Relaxed structures: Al0.9375Ga0.0625As0.5P0.5/Al0.4375Ga0.5625As0.125P0.875 on GaP(001)

Each layer is strained to the substrate's lattice, and an alloy is one quasirandom cell.

A superlattice of the two layers (Al34As15Ga14P33), relaxed in r2SCAN:
96
Lattice="7.6863 0 0 0 7.6863 0 0 0 33.5753" pbc="T T T"
Al 7.676 0.004 0.72
Al 0.036 3.839 0.739
Al 3.809 3.855 0.716
Al 3.854 7.673 0.696
P 1.932 3.852 2.139
As 5.757 3.844 2.16
As 1.931 7.677 2.159
As 5.756 7.685 2.182
Al 5.723 1.928 3.624
Al 1.961 1.971 3.556
Al 1.924 5.714 3.588
Ga 5.764 5.759 3.645
As 0.019 1.938 5.009
P 3.822 1.939 5
P 0.02 5.747 4.992
P 3.824 5.748 4.991
Al 3.797 7.683 6.345
Al 3.84 3.849 6.392
Al 0.002 3.893 6.44
Al 0.047 7.636 6.392
P 1.936 3.86 7.788
P 5.749 3.861 7.787
P 1.938 7.67 7.788
As 5.75 7.671 7.789
Al 1.924 1.924 9.137
Al 5.763 1.971 9.185
Al 5.718 5.718 9.231
Al 1.966 5.762 9.183
As 0.017 1.941 10.629
As 3.827 1.94 10.632
As 0.016 5.748 10.627
P 3.824 5.747 10.624
Al 3.835 7.636 12.018
Al 0.053 3.848 12.124
Al 3.792 3.894 12.076
Al 0.007 7.685 12.067
P 1.939 3.862 13.532
As 5.749 3.857 13.509
As 1.938 7.672 13.519
As 5.747 7.677 13.493
Al 5.707 1.917 14.944
Al 1.978 1.963 14.923
Al 1.923 5.727 14.973
Ga 5.765 5.773 14.989
As 0 1.912 16.33
P 3.842 1.919 16.357
P 0.001 5.771 16.353
P 3.843 5.772 16.351
Ga 3.886 3.853 17.711
Ga 7.643 3.879 17.739
Al 3.839 7.684 17.742
Al 0.003 7.649 17.774
As 1.931 3.847 19.137
P 5.755 3.845 19.134
P 1.931 7.681 19.136
P 5.755 7.683 19.125
Al 1.922 1.881 20.544
Al 5.762 1.918 20.504
Al 1.931 5.804 20.546
Ga 5.75 5.764 20.505
P 3.852 1.916 21.896
P 7.676 1.918 21.891
P 3.851 5.771 21.905
P 7.674 5.773 21.872
Ga 7.683 3.859 23.245
Ga 3.854 0 23.274
Ga 3.846 3.844 23.263
Al 7.679 7.677 23.252
P 1.913 3.851 24.62
P 5.772 3.851 24.623
P 1.913 7.676 24.623
P 5.775 7.677 24.626
Al 1.879 1.922 25.972
Ga 5.804 1.917 25.965
Ga 1.921 5.76 26.009
Ga 5.765 5.767 26.001
As 3.847 1.91 27.38
P 7.679 1.912 27.376
P 3.851 5.774 27.377
P 7.679 5.773 27.375
Ga 7.646 3.846 28.723
Ga 3.886 3.887 28.765
Al 3.851 7.641 28.811
Al 7.679 7.684 28.766
As 1.911 3.847 30.157
P 5.777 3.845 30.152
P 1.91 7.679 30.151
P 5.777 7.676 30.17
Al 5.766 1.925 31.534
Ga 5.786 5.75 31.538
Al 1.922 1.877 31.562
Al 1.906 5.806 31.566
P 3.849 1.923 32.92
P 7.682 1.924 32.925
P 3.848 5.761 32.901
P 7.685 5.763 32.943
